Crystal record: Nb7Ge (Pm-3)

Nb7Ge was modelled from V7Ge (Pm-3; itself a constructed crystal) by replacing V by Nb.

r2SCAN: meta-GGA DFT (our DFT code), gave the structure
HSE06: hybrid DFT (our DFT code), relaxed for itself
PBEsol: plane-wave DFT (our DFT code), relaxed for itself
PET-OMat-S: machine-learned potential, relaxed for itself

Computing times, on virtual CPUs of a shared AMD EPYC server
Method | k-points | One run
r2SCAN (our DFT code) | 8×8×8 | 48 s on 1 CPU
PBEsol (our DFT code) | 8×8×8 | 30 s on 1 CPU
r2SCAN+rVV10 (our DFT code) | 8×8×8 | 29 s on 1 CPU
MS-PBEl (VASP) | 8×8×8 | not given
HSE06 (our DFT code) | 7×7×7 | 39 s on 8 CPUs
PET-OMat-S | n/a | under 1 s on 1 CPU
One run is the wall time to compute the 8-atom cell from scratch, at fixed geometry with those k-points, plus any analysis of its bands, orbitals and charges, which differs between methods.

HSE06 tends to make a metal's bands too wide and its moments too large, so a GGA is often nearer to measurement. The density of states is a broadened average over interpolated bands, and can be 20% or more from the value at the Fermi level itself.

Property | r2SCAN | HSE06 | PBEsol | PET-OMat-S
Formation energy (eV/atom) | −0.177 | −0.208 | −0.170 | −0.110
Volume per atom (Å³) | 17.73 | 17.56 | 17.27 | 18.12
Bulk modulus (GPa) | 178 | 184 | 184 | 163
Density of states at E_F (states/eV per atom) | 0.79 | 0.67 | 0.88 | n/a
Shear modulus (GPa) | 71 | 77 | 71 | 56
Debye temperature from elasticity (K) | 371 | 385 | 370 | 331
Highest phonon at Γ (cm⁻¹) | n/a | 272 | 249 | 265

It has no band gap in r2SCAN, and the states at the Fermi level are mainly Nb d. It has none in HSE06 either.

At 0 K, PBEsol finds no imaginary vibration at the zone centre.

The crystal is cubic (Pm-3). Its primitive cell in extended XYZ format, in Å:
8
Lattice="5.2152 0 0 0 5.2152 0 0 0 5.2152" pbc="T T T"
Nb 0 0 0
Nb 1.285 0 2.608
Nb 3.93 0 2.608
Nb 2.608 1.285 0
Nb 2.608 3.93 0
Nb 0 2.608 1.285
Nb 0 2.608 3.93
Ge 2.608 2.608 2.608